Relaxed crystal structures

Co3ZnGa3 (P63/mmc), relaxed in r2SCAN:
{"group": "P6_3/mmc", "cell": {"a": 4.082, "c": 12.476}, "sites": [["Co", "2b", 0, 0, 0.25], ["Co", "4f", "1/3", "2/3", 0.065], ["Zn", "2a", 0, 0, 0], ["Ga", "2c", "1/3", "2/3", 0.25], ["Ga", "4f", "1/3", "2/3", 0.6296]]}

Co3ZnGa3 (Ia-3d), relaxed in r2SCAN:
{"group": "Ia-3d", "cell": {"a": 11.283}, "sites": [["Zn", "16a", 0, 0, 0], ["Ga", "48f", 0.011, 0, 0.25], ["Co", "48g", 0.125, 0.3671, 0.8829]]}

Co3ZnGa3 (I4mm), relaxed in r2SCAN:
{"group": "I4mm", "cell": {"a": 2.916, "c": 19.891}, "sites": [["Co", "2a", 0, 0, 0], ["Co", "2a", 0, 0, 0.1383], ["Co", "2a", 0, 0, 0.8593], ["Ga", "2a", 0, 0, 0.5711], ["Ga", "2a", 0, 0, 0.4305], ["Ga", "2a", 0, 0, 0.2913], ["Zn", "2a", 0, 0, 0.7071]]}

Co3ZnGa3 (Pmmm), relaxed in r2SCAN:
{"group": "Pmmm", "cell": {"a": 4.025, "b": 8.215, "c": 2.731}, "sites": [["Zn", "1d", 0.5, 0, 0.5], ["Co", "2o", 0.5, 0.2526, 0], ["Ga", "2n", 0, 0.2411, 0.5], ["Co", "1e", 0, 0.5, 0], ["Ga", "1h", 0.5, 0.5, 0.5]]}

Co3ZnGa3 (Pmm2), relaxed in r2SCAN:
{"group": "Pmm2", "cell": {"a": 4.032, "b": 4.098, "c": 59.853}, "sites": [["Co", "1a", 0, 0, -0.0019], ["Co", "1a", 0, 0, 0.046], ["Co", "1a", 0, 0, 0.0934], ["Co", "1a", 0, 0, 0.1404], ["Co", "1a", 0, 0, 0.1873], ["Co", "1a", 0, 0, 0.2342], ["Co", "1a", 0, 0, 0.281], ["Co", "1a", 0, 0, 0.328], ["Co", "1a", 0, 0, 0.3749], ["Co", "1a", 0, 0, 0.4222], ["Co", "1a", 0, 0, 0.4702], ["Co", "1d", 0.5, 0.5, 0], ["Co", "1d", 0.5, 0.5, 0.0465], ["Co", "1d", 0.5, 0.5, 0.0934], ["Co", "1d", 0.5, 0.5, 0.1404], ["Co", "1d", 0.5, 0.5, 0.1873], ["Co", "1d", 0.5, 0.5, 0.2342], ["Co", "1d", 0.5, 0.5, 0.2811], ["Co", "1d", 0.5, 0.5, 0.3279], ["Co", "1d", 0.5, 0.5, 0.3749], ["Co", "1d", 0.5, 0.5, 0.4217], ["Co", "1d", 0.5, 0.5, 0.4681], ["Co", "1a", 0, 0, 0.5154], ["Co", "1a", 0, 0, 0.559], ["Co", "1a", 0, 0, 0.6028], ["Co", "1a", 0, 0, 0.6465], ["Co", "1a", 0, 0, 0.6902], ["Co", "1a", 0, 0, 0.7339], ["Co", "1a", 0, 0, 0.7776], ["Co", "1a", 0, 0, 0.8213], ["Co", "1a", 0, 0, 0.865], ["Co", "1a", 0, 0, 0.9088], ["Co", "1a", 0, 0, 0.9522], ["Ga", "1c", 0.5, 0, 0.0225], ["Ga", "1c", 0.5, 0, 0.0698], ["Ga", "1c", 0.5, 0, 0.1168], ["Ga", "1c", 0.5, 0, 0.1639], ["Ga", "1c", 0.5, 0, 0.2107], ["Ga", "1c", 0.5, 0, 0.2576], ["Ga", "1c", 0.5, 0, 0.3045], ["Ga", "1c", 0.5, 0, 0.3515], ["Ga", "1c", 0.5, 0, 0.3985], ["Ga", "1c", 0.5, 0, 0.4457], ["Ga", "1c", 0.5, 0, 0.4929], ["Ga", "1c", 0.5, 0, 0.5371], ["Ga", "1c", 0.5, 0, 0.5809], ["Ga", "1c", 0.5, 0, 0.6246], ["Ga", "1c", 0.5, 0, 0.6683], ["Ga", "1c", 0.5, 0, 0.712], ["Ga", "1c", 0.5, 0, 0.7558], ["Ga", "1c", 0.5, 0, 0.7995], ["Ga", "1c", 0.5, 0, 0.8431], ["Ga", "1c", 0.5, 0, 0.8869], ["Ga", "1c", 0.5, 0, 0.9308], ["Ga", "1c", 0.5, 0, 0.975], ["Ga", "1b", 0, 0.5, 0.0222], ["Ga", "1b", 0, 0.5, 0.0697], ["Ga", "1b", 0, 0.5, 0.1168], ["Ga", "1b", 0, 0.5, 0.1639], ["Ga", "1b", 0, 0.5, 0.2107], ["Ga", "1b", 0, 0.5, 0.2576], ["Ga", "1b", 0, 0.5, 0.3045], ["Ga", "1b", 0, 0.5, 0.3515], ["Ga", "1b", 0, 0.5, 0.3985], ["Ga", "1b", 0, 0.5, 0.4457], ["Ga", "1b", 0, 0.5, 0.4935], ["Zn", "1b", 0, 0.5, 0.5376], ["Zn", "1b", 0, 0.5, 0.581], ["Zn", "1b", 0, 0.5, 0.6246], ["Zn", "1b", 0, 0.5, 0.6683], ["Zn", "1b", 0, 0.5, 0.7121], ["Zn", "1b", 0, 0.5, 0.7558], ["Zn", "1b", 0, 0.5, 0.7995], ["Zn", "1b", 0, 0.5, 0.8432], ["Zn", "1b", 0, 0.5, 0.8869], ["Zn", "1b", 0, 0.5, 0.9306], ["Zn", "1b", 0, 0.5, 0.9743]]}

Co3ZnGa3 (Pmma), relaxed in r2SCAN:
{"group": "Pmma", "cell": {"a": 5.663, "b": 2.737, "c": 11.681}, "sites": [["Co", "2e", 0.25, 0, 0.37], ["Co", "2e", 0.25, 0, 0.6242], ["Co", "2e", 0.25, 0, 0.8715], ["Zn", "2b", 0, 0.5, 0], ["Ga", "4j", 0.0048, 0.5, 0.2433], ["Ga", "2d", 0, 0.5, 0.5]]}

Co3ZnGa3 (Pmc21), relaxed in r2SCAN:
{"group": "Pmc2_1", "cell": {"a": 2.749, "b": 5.657, "c": 11.566}, "sites": [["Co", "2a", 0, 0.7406, 0], ["Co", "2a", 0, 0.2578, 0.2526], ["Co", "2a", 0, 0.7558, 0.2539], ["Zn", "2b", 0.5, 0.0155, 0.1189], ["Ga", "2b", 0.5, 0.4956, 0.1252], ["Ga", "2b", 0.5, 1.001, 0.3794], ["Ga", "2b", 0.5, 0.5142, 0.3799]]}

Co3ZnGa3 (P21/m), relaxed in r2SCAN:
{"group": "P2_1/m", "cell": {"a": 5.661, "b": 5.494, "c": 6.463, "beta": 116.57}, "sites": [["Co", "2b", 0.5, 0, 0], ["Co", "4f", 0.2466, 0.998, 0.4987], ["Zn", "2e", 0.3506, 0.25, 0.2349], ["Ga", "2e", 0.6285, 0.25, 0.7498], ["Ga", "2e", 0.8785, 0.25, 0.2445], ["Ga", "2e", 0.1225, 0.25, 0.7601]]}

Co3ZnGa3 (Pnma), relaxed in r2SCAN:
{"group": "Pnma", "cell": {"a": 11.561, "b": 5.493, "c": 5.662}, "sites": [["Co", "4b", 0, 0, 0.5], ["Co", "8d", 0.2494, -0.002, 0.9932], ["Zn", "4c", 0.1167, 0.25, 0.2292], ["Ga", "4c", 0.878, 0.25, 0.7597], ["Ga", "4c", 0.1227, 0.25, 0.7525], ["Ga", "4c", 0.877, 0.25, 0.2489]]}

Co3ZnGa3 (Pnma), relaxed in r2SCAN:
{"group": "Pnma", "cell": {"a": 4.943, "b": 4.008, "c": 35.086}, "sites": [["Co", "4c", -0.0044, 0.25, 0.0493], ["Co", "4c", 0.1663, 0.25, 0.5166], ["Co", "4c", 0.2239, 0.25, 0.7196], ["Co", "4c", 0.3352, 0.25, 0.916], ["Co", "4c", 0.324, 0.25, 0.1142], ["Co", "4c", 0.4874, 0.25, 0.6484], ["Zn", "4c", 0.0252, 0.25, 0.2543], ["Zn", "4c", 0.2152, 0.25, 0.7892], ["Ga", "4c", -0.0013, 0.25, 0.4501], ["Ga", "4c", 0.1676, 0.25, 0.9832], ["Ga", "4c", 0.1747, 0.25, 0.1807], ["Ga", "4c", 0.3366, 0.25, 0.5827], ["Ga", "4c", 0.3198, 0.25, 0.3812], ["Ga", "4c", 0.4948, 0.25, 0.8485]]}
